Relaxed structures from a DFT study of the etch step *InF + HF(g) → *InF-F + H (on 1 O) (HF splitting its H-F bond; once the site has reacted with 1 HF) on bare amorphous InGaZnO4

They can include metastable forms, forms that only their symmetry keeps from distorting, and reference structures, such as a clean host or a free molecule. Many lattices were held, and may come from another functional. Learned potentials proposed many of the starting structures, and made any amorphous part.

A slab (1 F, 12 Ga, 7 H, 12 In, 51 O and 12 Zn atoms), relaxed in r2SCAN+rVV10 with the first 49 atoms held:
95
Lattice="10.829 0 0 0.3179 10.7511 0 0 0 25" pbc="T T F"
H 6.159 1.301 6.038
H 9.985 6.903 6
O 6.706 1.677 6.732
H 1.831 8.44 6.737
O 10.09 6.826 6.95
O 8.868 9.608 7.05
H 6.772 5.285 7.134
O 2.513 8.651 7.381
H 3.297 10.146 7.561
Zn 3.717 7.121 7.902
Zn 6.086 3.032 8.03
O 6.423 4.947 7.963
O 2.601 5.678 8.016
In 7.698 0.346 8.124
Zn 0.766 6.134 8.088
Ga 9.493 8.29 8.071
O 3.888 10.652 8.162
O 5.386 7.717 8.442
O 4.489 2.702 9.114
O 0.259 7.92 9.051
O 1.716 3.176 9.243
Zn 1.709 9.127 9.236
Ga 4.83 9.322 9.173
O 7.258 2.042 9.269
In 2.622 1.39 9.402
H 9.552 5.044 9.396
O 10.501 5.272 9.447
O 6.345 10.305 9.376
O 8.415 7.617 9.45
In 3.377 4.463 9.578
In 6.727 6.307 9.645
O 9.246 10.389 9.787
O 0.994 0.127 9.881
O 3.435 8.629 10.243
In 5.629 1.426 10.6
O 8.09 4.944 10.619
O 4.987 5.459 10.582
Ga 10.218 0.599 10.681
O 9.913 2.411 10.734
Zn 8.079 2.971 10.749
In 10.23 7.105 10.838
In 7.68 9.351 10.783
In 0.573 3.853 10.89
O 3.678 0.929 11.12
O 2.184 5.177 11.183
Zn 4.381 7.154 11.381
O 6.287 7.765 11.385
O 6.467 2.804 11.964
Zn 2.419 8.977 11.968
O 6.568 0.064 12.013
O 0.62 8.396 12.005
O 1.51 2.426 12.228
O 10.429 5.522 12.212
O 8.836 8.295 12.184
Zn 5.71 4.559 12.281
Ga 8.692 4.997 12.421
O 9.964 0.273 12.546
Ga 2.89 1.231 12.858
O 3.263 7.297 12.934
Ga 7.157 7.523 13.121
Ga 10.234 9.226 13.118
In 2.432 5.373 13.22
O 7.163 5.662 13.187
O 9.003 3.382 13.29
O 3.003 10.166 13.322
In 10.692 2.078 13.503
O 4.319 4.584 13.626
In 6.382 1.16 13.684
O 4.36 1.692 13.944
O 5.888 8.415 14.273
Zn 3.973 8.544 14.304
O 8.467 7.794 14.549
O 1.562 1.47 14.588
O 1.26 4.495 14.711
Ga 4.71 3.307 14.89
O 10.756 9.575 14.908
O 6.563 2.862 14.993
Ga 8.302 3.353 15.029
Zn 2.004 10.423 15.194
O 7.601 10.646 15.213
Zn 9.154 0.172 15.43
O 9.561 2.018 15.449
Ga 7.174 8.882 15.54
O 2.637 8.69 15.701
O 8.941 4.906 15.833
Zn 0.952 8.024 15.824
Ga 10.841 4.97 15.931
Ga 8.724 6.795 16.1
In 2.049 2.601 16.249
O 10.609 6.741 16.425
O 3.847 3.41 16.453
O 7.583 7.873 17.018
F 1.646 0.735 17.092
O 0.467 3.674 17.227
H 10.557 3.055 17.333

A slab (1 F, 12 Ga, 7 H, 12 In, 51 O and 12 Zn atoms), relaxed in r2SCAN+rVV10 with the first 49 atoms held:
95
Lattice="10.829 0 0 0.3179 10.7511 0 0 0 25" pbc="T T F"
H 6.159 1.301 6.038
H 9.985 6.903 6
O 6.706 1.677 6.732
H 1.831 8.44 6.737
O 10.09 6.826 6.95
O 8.868 9.608 7.05
H 6.772 5.285 7.134
O 2.513 8.651 7.381
H 3.297 10.146 7.561
Zn 3.717 7.121 7.902
Zn 6.086 3.032 8.03
O 6.423 4.947 7.963
O 2.601 5.678 8.016
In 7.698 0.346 8.124
Zn 0.766 6.134 8.088
Ga 9.493 8.29 8.071
O 3.888 10.652 8.162
O 5.386 7.717 8.442
O 4.489 2.702 9.114
O 0.259 7.92 9.051
O 1.716 3.176 9.243
Zn 1.709 9.127 9.236
Ga 4.83 9.322 9.173
O 7.258 2.042 9.269
In 2.622 1.39 9.402
H 9.552 5.044 9.396
O 10.501 5.272 9.447
O 6.345 10.305 9.376
O 8.415 7.617 9.45
In 3.377 4.463 9.578
In 6.727 6.307 9.645
O 9.246 10.389 9.787
O 0.994 0.127 9.881
O 3.435 8.629 10.243
In 5.629 1.426 10.6
O 8.09 4.944 10.619
O 4.987 5.459 10.582
Ga 10.218 0.599 10.681
O 9.913 2.411 10.734
Zn 8.079 2.971 10.749
In 10.23 7.105 10.838
In 7.68 9.351 10.783
In 0.573 3.853 10.89
O 3.678 0.929 11.12
O 2.184 5.177 11.183
Zn 4.381 7.154 11.381
O 6.287 7.765 11.385
O 6.467 2.804 11.964
Zn 2.419 8.977 11.968
O 6.573 0.065 12.009
O 0.625 8.39 12.004
O 1.507 2.413 12.246
O 10.434 5.517 12.206
O 8.84 8.289 12.175
Zn 5.715 4.574 12.252
Ga 8.698 4.99 12.431
O 9.956 0.264 12.533
Ga 2.892 1.229 12.844
O 3.252 7.292 12.925
Ga 7.16 7.518 13.119
Ga 10.236 9.22 13.118
In 2.36 5.396 13.231
O 7.157 5.656 13.181
O 8.994 3.374 13.289
O 3.014 10.175 13.324
In 10.685 2.051 13.513
O 4.297 4.613 13.618
In 6.44 1.144 13.689
O 4.389 1.673 13.921
O 5.877 8.404 14.26
Zn 3.97 8.508 14.305
O 8.452 7.803 14.541
O 1.555 1.484 14.646
Ga 4.773 3.294 14.75
O 1.261 4.545 14.76
O 10.74 9.572 14.896
O 6.589 2.86 15.019
Ga 8.358 3.369 15.062
O 7.564 10.633 15.247
Zn 2.198 10.467 15.254
Zn 9.128 0.13 15.434
O 9.551 1.965 15.401
Ga 7.15 8.857 15.546
O 2.655 8.684 15.71
O 8.98 4.918 15.85
Zn 0.936 8.072 15.804
Ga 10.911 4.999 16.147
Ga 8.735 6.788 16.087
In 1.808 2.67 16.314
O 3.88 3.334 16.391
O 10.594 6.811 16.441
O 7.551 7.832 17.005
F 2.287 0.779 17.057
H 4.363 2.835 17.063
O 0.642 3.856 17.406

A slab (1 F, 12 Ga, 7 H, 12 In, 51 O and 12 Zn atoms), relaxed in r2SCAN+rVV10 with the first 49 atoms held:
95
Lattice="10.829 0 0 0.3179 10.7511 0 0 0 27.5" pbc="T T F"
H 6.159 1.301 6.038
H 9.985 6.903 6
O 6.706 1.677 6.732
H 1.831 8.44 6.737
O 10.09 6.826 6.95
O 8.868 9.608 7.05
H 6.772 5.285 7.134
O 2.513 8.651 7.381
H 3.297 10.146 7.561
Zn 3.717 7.121 7.902
Zn 6.086 3.032 8.03
O 6.423 4.947 7.963
O 2.601 5.678 8.016
In 7.698 0.346 8.124
Zn 0.766 6.134 8.088
Ga 9.493 8.29 8.071
O 3.888 10.652 8.162
O 5.386 7.717 8.442
O 4.489 2.702 9.114
O 0.259 7.92 9.051
O 1.716 3.176 9.243
Zn 1.709 9.127 9.236
Ga 4.83 9.322 9.173
O 7.258 2.042 9.269
In 2.622 1.39 9.402
H 9.552 5.044 9.396
O 10.501 5.272 9.447
O 6.345 10.305 9.376
O 8.415 7.617 9.45
In 3.377 4.463 9.578
In 6.727 6.307 9.645
O 9.246 10.389 9.787
O 0.994 0.127 9.881
O 3.435 8.629 10.243
In 5.629 1.426 10.6
O 8.09 4.944 10.619
O 4.987 5.459 10.582
Ga 10.218 0.599 10.681
O 9.913 2.411 10.734
Zn 8.079 2.971 10.749
In 10.23 7.105 10.838
In 7.68 9.351 10.783
In 0.573 3.853 10.89
O 3.678 0.929 11.12
O 2.184 5.177 11.183
Zn 4.381 7.154 11.381
O 6.287 7.765 11.385
O 6.467 2.804 11.964
Zn 2.419 8.977 11.968
O 6.569 0.064 12.011
O 0.62 8.397 12.003
O 1.511 2.426 12.228
O 10.429 5.522 12.212
O 8.837 8.295 12.183
Zn 5.711 4.56 12.277
Ga 8.692 4.997 12.421
O 9.964 0.274 12.545
Ga 2.891 1.231 12.857
O 3.262 7.296 12.933
Ga 7.158 7.522 13.119
Ga 10.234 9.227 13.116
In 2.434 5.372 13.22
O 7.163 5.661 13.186
O 9.003 3.382 13.291
O 3.003 10.166 13.322
In 10.693 2.078 13.502
O 4.322 4.583 13.625
In 6.387 1.164 13.68
O 4.364 1.694 13.94
O 5.888 8.413 14.27
Zn 3.972 8.546 14.299
O 8.467 7.793 14.545
O 1.563 1.47 14.588
O 1.261 4.494 14.712
Ga 4.711 3.307 14.89
O 10.755 9.574 14.905
O 6.564 2.863 14.996
Ga 8.304 3.353 15.032
Zn 2.008 10.425 15.198
O 7.601 10.646 15.208
Zn 9.154 0.172 15.426
O 9.562 2.018 15.448
Ga 7.175 8.883 15.535
O 2.639 8.691 15.7
O 8.942 4.907 15.836
Zn 0.953 8.026 15.821
Ga 10.843 4.97 15.932
Ga 8.728 6.797 16.098
In 2.049 2.603 16.248
O 10.612 6.742 16.422
O 3.848 3.409 16.453
O 7.587 7.876 17.015
F 1.648 0.736 17.093
O 0.47 3.675 17.227
H 10.559 3.058 17.34

A slab (2 F, 12 Ga, 8 H, 12 In, 51 O and 12 Zn atoms), relaxed in r2SCAN+rVV10 with the first 49 atoms held:
97
Lattice="10.829 0 0 0.3179 10.7511 0 0 0 27.5" pbc="T T F"
H 6.159 1.301 6.038
H 9.985 6.903 6
O 6.706 1.677 6.732
H 1.831 8.44 6.737
O 10.09 6.826 6.95
O 8.868 9.608 7.05
H 6.772 5.285 7.134
O 2.513 8.651 7.381
H 3.297 10.146 7.561
Zn 3.717 7.121 7.902
Zn 6.086 3.032 8.03
O 6.423 4.947 7.963
O 2.601 5.678 8.016
In 7.698 0.346 8.124
Zn 0.766 6.134 8.088
Ga 9.493 8.29 8.071
O 3.888 10.652 8.162
O 5.386 7.717 8.442
O 4.489 2.702 9.114
O 0.259 7.92 9.051
O 1.716 3.176 9.243
Zn 1.709 9.127 9.236
Ga 4.83 9.322 9.173
O 7.258 2.042 9.269
In 2.622 1.39 9.402
H 9.552 5.044 9.396
O 10.501 5.272 9.447
O 6.345 10.305 9.376
O 8.415 7.617 9.45
In 3.377 4.463 9.578
In 6.727 6.307 9.645
O 9.246 10.389 9.787
O 0.994 0.127 9.881
O 3.435 8.629 10.243
In 5.629 1.426 10.6
O 8.09 4.944 10.619
O 4.987 5.459 10.582
Ga 10.218 0.599 10.681
O 9.913 2.411 10.734
Zn 8.079 2.971 10.749
In 10.23 7.105 10.838
In 7.68 9.351 10.783
In 0.573 3.853 10.89
O 3.678 0.929 11.12
O 2.184 5.177 11.183
Zn 4.381 7.154 11.381
O 6.287 7.765 11.385
O 6.467 2.804 11.964
Zn 2.419 8.977 11.968
O 6.538 0.057 12.024
O 0.611 8.429 11.965
O 10.436 5.524 12.203
O 8.828 8.286 12.192
O 1.498 2.419 12.314
Zn 5.715 4.558 12.252
Ga 8.702 4.994 12.421
O 9.936 0.292 12.536
Ga 2.892 1.236 12.813
O 3.223 7.31 12.907
Ga 7.13 7.5 13.127
Ga 10.226 9.245 13.084
In 2.387 5.386 13.226
O 7.161 5.636 13.182
O 9.018 3.396 13.32
O 2.938 10.218 13.344
In 10.66 2.054 13.562
O 4.295 4.614 13.55
In 6.302 1.144 13.707
O 4.283 1.729 13.972
O 5.809 8.353 14.26
Zn 3.913 8.487 14.325
O 8.371 7.768 14.572
O 1.207 4.534 14.698
O 1.324 1.487 14.861
O 6.515 2.886 14.949
Ga 4.691 3.386 14.854
O 10.623 9.546 14.882
Ga 8.241 3.404 15.027
O 7.427 10.601 15.241
Zn 2.229 10.507 15.323
Zn 8.98 0.05 15.399
O 9.35 1.938 15.442
Ga 7.053 8.818 15.567
O 2.591 8.685 15.7
Zn 0.856 8.115 15.786
O 8.946 4.889 15.884
Ga 10.86 5.015 15.987
Ga 8.683 6.786 16.125
In 2.137 2.676 16.331
O 3.859 3.655 16.401
O 10.562 6.789 16.423
H 9.803 1.845 16.721
F 2.543 0.748 17.029
O 7.504 7.827 17.04
O 0.655 3.857 17.317
F 10.125 1.687 17.684
H 10.834 3.246 17.727

A slab (2 F, 12 Ga, 8 H, 12 In, 51 O and 12 Zn atoms), relaxed in r2SCAN+rVV10 with the first 49 atoms held:
97
Lattice="10.829 0 0 0.3179 10.7511 0 0 0 27.5" pbc="T T F"
H 6.159 1.301 6.038
H 9.985 6.903 6
O 6.706 1.677 6.732
H 1.831 8.44 6.737
O 10.09 6.826 6.95
O 8.868 9.608 7.05
H 6.772 5.285 7.134
O 2.513 8.651 7.381
H 3.297 10.146 7.561
Zn 3.717 7.121 7.902
Zn 6.086 3.032 8.03
O 6.423 4.947 7.963
O 2.601 5.678 8.016
In 7.698 0.346 8.124
Zn 0.766 6.134 8.088
Ga 9.493 8.29 8.071
O 3.888 10.652 8.162
O 5.386 7.717 8.442
O 4.489 2.702 9.114
O 0.259 7.92 9.051
O 1.716 3.176 9.243
Zn 1.709 9.127 9.236
Ga 4.83 9.322 9.173
O 7.258 2.042 9.269
In 2.622 1.39 9.402
H 9.552 5.044 9.396
O 10.501 5.272 9.447
O 6.345 10.305 9.376
O 8.415 7.617 9.45
In 3.377 4.463 9.578
In 6.727 6.307 9.645
O 9.246 10.389 9.787
O 0.994 0.127 9.881
O 3.435 8.629 10.243
In 5.629 1.426 10.6
O 8.09 4.944 10.619
O 4.987 5.459 10.582
Ga 10.218 0.599 10.681
O 9.913 2.411 10.734
Zn 8.079 2.971 10.749
In 10.23 7.105 10.838
In 7.68 9.351 10.783
In 0.573 3.853 10.89
O 3.678 0.929 11.12
O 2.184 5.177 11.183
Zn 4.381 7.154 11.381
O 6.287 7.765 11.385
O 6.467 2.804 11.964
Zn 2.419 8.977 11.968
O 6.585 0.075 12.008
O 0.617 8.415 11.981
O 10.406 5.521 12.193
O 8.833 8.313 12.185
O 1.551 2.431 12.326
Zn 5.677 4.551 12.298
Ga 8.664 5.008 12.421
O 10.042 0.32 12.557
Ga 2.943 1.232 12.827
O 3.282 7.292 12.956
Ga 7.155 7.533 13.131
Ga 10.221 9.271 13.092
In 2.373 5.383 13.226
O 7.117 5.669 13.178
O 8.934 3.389 13.273
O 3.007 10.185 13.279
In 10.737 2.179 13.606
In 6.526 1.162 13.697
O 4.25 4.532 13.659
O 4.429 1.596 13.909
Zn 4.027 8.528 14.334
O 5.944 8.512 14.282
O 1.049 4.462 14.529
O 8.474 7.745 14.537
O 1.546 1.428 14.818
Ga 4.636 3.189 14.828
O 10.769 9.504 14.86
Zn 1.862 10.287 14.902
Ga 8.265 3.402 15.033
O 6.509 2.871 15.055
O 7.84 10.69 15.201
O 9.574 2.143 15.432
Ga 7.301 8.958 15.517
Zn 9.411 0.243 15.743
O 2.647 8.7 15.674
O 8.914 4.928 15.88
Ga 10.832 4.951 15.902
Zn 0.964 8.013 15.866
Ga 8.751 6.817 16.123
O 3.569 3.174 16.344
O 10.63 6.721 16.447
In 1.603 2.053 16.749
F 0.131 0.438 17.046
O 7.666 7.966 17.022
H 4.028 3.023 17.182
O 0.589 3.846 17.297
H 10.821 3.762 18.049
F 2.541 1.669 18.433

A slab (2 F, 12 Ga, 8 H, 12 In, 51 O and 12 Zn atoms), relaxed in r2SCAN+rVV10 with the first 49 atoms held:
97
Lattice="10.829 0 0 0.3179 10.7511 0 0 0 27.5" pbc="T T F"
H 6.159 1.301 6.038
H 9.985 6.903 6
O 6.706 1.677 6.732
H 1.831 8.44 6.737
O 10.09 6.826 6.95
O 8.868 9.608 7.05
H 6.772 5.285 7.134
O 2.513 8.651 7.381
H 3.297 10.146 7.561
Zn 3.717 7.121 7.902
Zn 6.086 3.032 8.03
O 6.423 4.947 7.963
O 2.601 5.678 8.016
In 7.698 0.346 8.124
Zn 0.766 6.134 8.088
Ga 9.493 8.29 8.071
O 3.888 10.652 8.162
O 5.386 7.717 8.442
O 4.489 2.702 9.114
O 0.259 7.92 9.051
O 1.716 3.176 9.243
Zn 1.709 9.127 9.236
Ga 4.83 9.322 9.173
O 7.258 2.042 9.269
In 2.622 1.39 9.402
H 9.552 5.044 9.396
O 10.501 5.272 9.447
O 6.345 10.305 9.376
O 8.415 7.617 9.45
In 3.377 4.463 9.578
In 6.727 6.307 9.645
O 9.246 10.389 9.787
O 0.994 0.127 9.881
O 3.435 8.629 10.243
In 5.629 1.426 10.6
O 8.09 4.944 10.619
O 4.987 5.459 10.582
Ga 10.218 0.599 10.681
O 9.913 2.411 10.734
Zn 8.079 2.971 10.749
In 10.23 7.105 10.838
In 7.68 9.351 10.783
In 0.573 3.853 10.89
O 3.678 0.929 11.12
O 2.184 5.177 11.183
Zn 4.381 7.154 11.381
O 6.287 7.765 11.385
O 6.467 2.804 11.964
Zn 2.419 8.977 11.968
O 6.569 0.068 12.012
O 0.611 8.423 11.974
O 10.432 5.524 12.215
O 8.829 8.29 12.182
Zn 5.701 4.555 12.292
O 1.519 2.467 12.355
Ga 8.685 5.006 12.423
O 9.977 0.291 12.529
Ga 2.931 1.261 12.828
O 3.255 7.3 12.942
Ga 7.139 7.533 13.13
Ga 10.21 9.246 13.095
In 2.409 5.363 13.23
O 7.147 5.671 13.181
O 8.99 3.398 13.288
O 2.97 10.212 13.283
In 10.661 2.052 13.57
O 4.291 4.561 13.629
In 6.442 1.171 13.692
O 4.382 1.674 13.931
Zn 3.957 8.509 14.347
O 5.866 8.467 14.26
O 8.424 7.81 14.554
O 1.47 1.452 14.807
O 1.245 4.551 14.789
O 10.747 9.582 14.842
Ga 4.698 3.279 14.895
O 6.555 2.886 14.99
Ga 8.297 3.386 15.039
Zn 1.909 10.352 14.967
O 7.674 10.682 15.218
O 9.548 2.076 15.455
Ga 7.162 8.947 15.526
Zn 9.217 0.191 15.725
O 2.593 8.73 15.703
O 8.901 4.958 15.847
Zn 0.867 8.127 15.903
Ga 10.789 5.077 15.966
Ga 8.651 6.843 16.128
In 1.962 2.773 16.285
O 3.844 3.365 16.463
O 10.527 6.83 16.475
O 7.496 7.924 17.015
O 0.547 3.967 17.352
F 10.624 10.645 17.389
H 0.349 0.577 17.543
F 1.285 1.263 17.682
H 10.705 3.426 17.788

A slab (2 F, 12 Ga, 8 H, 12 In, 51 O and 12 Zn atoms), relaxed in r2SCAN+rVV10 with the first 49 atoms held:
97
Lattice="10.829 0 0 0.3179 10.7511 0 0 0 27.5" pbc="T T F"
H 6.159 1.301 6.038
H 9.985 6.903 6
O 6.706 1.677 6.732
H 1.831 8.44 6.737
O 10.09 6.826 6.95
O 8.868 9.608 7.05
H 6.772 5.285 7.134
O 2.513 8.651 7.381
H 3.297 10.146 7.561
Zn 3.717 7.121 7.902
Zn 6.086 3.032 8.03
O 6.423 4.947 7.963
O 2.601 5.678 8.016
In 7.698 0.346 8.124
Zn 0.766 6.134 8.088
Ga 9.493 8.29 8.071
O 3.888 10.652 8.162
O 5.386 7.717 8.442
O 4.489 2.702 9.114
O 0.259 7.92 9.051
O 1.716 3.176 9.243
Zn 1.709 9.127 9.236
Ga 4.83 9.322 9.173
O 7.258 2.042 9.269
In 2.622 1.39 9.402
H 9.552 5.044 9.396
O 10.501 5.272 9.447
O 6.345 10.305 9.376
O 8.415 7.617 9.45
In 3.377 4.463 9.578
In 6.727 6.307 9.645
O 9.246 10.389 9.787
O 0.994 0.127 9.881
O 3.435 8.629 10.243
In 5.629 1.426 10.6
O 8.09 4.944 10.619
O 4.987 5.459 10.582
Ga 10.218 0.599 10.681
O 9.913 2.411 10.734
Zn 8.079 2.971 10.749
In 10.23 7.105 10.838
In 7.68 9.351 10.783
In 0.573 3.853 10.89
O 3.678 0.929 11.12
O 2.184 5.177 11.183
Zn 4.381 7.154 11.381
O 6.287 7.765 11.385
O 6.467 2.804 11.964
Zn 2.419 8.977 11.968
O 6.557 0.059 12.012
O 0.624 8.406 11.985
O 1.522 2.401 12.225
Zn 5.729 4.577 12.229
O 10.441 5.524 12.203
O 8.844 8.297 12.175
Ga 8.708 4.991 12.424
O 9.97 0.285 12.546
Ga 2.893 1.221 12.845
O 3.231 7.275 12.927
Ga 7.165 7.509 13.117
Ga 10.247 9.233 13.109
In 2.347 5.365 13.226
O 7.165 5.644 13.181
O 9.001 3.368 13.27
O 3.048 10.164 13.322
In 10.715 2.098 13.529
O 4.309 4.643 13.593
In 6.416 1.117 13.704
O 4.369 1.698 13.962
O 5.875 8.371 14.266
Zn 3.97 8.496 14.297
O 8.453 7.777 14.536
O 1.561 1.465 14.64
O 1.128 4.353 14.598
Ga 4.826 3.334 14.722
O 10.734 9.55 14.896
O 6.607 2.857 14.984
Ga 8.352 3.402 15.028
O 7.55 10.599 15.239
Zn 2.246 10.482 15.28
Zn 9.112 0.099 15.402
O 9.493 1.949 15.407
Ga 7.153 8.818 15.553
O 2.673 8.701 15.723
Zn 0.959 8.073 15.824
O 9.025 4.897 15.853
Ga 0.218 4.99 16.14
Ga 8.761 6.75 16.07
In 2 2.742 16.221
O 3.961 3.494 16.369
O 10.619 6.781 16.408
H 3.768 4.409 16.645
H 10.339 2.711 16.671
F 2.392 0.871 17.031
F 1.962 5.088 16.967
O 7.576 7.789 17.002
O 0.18 3.312 17.084
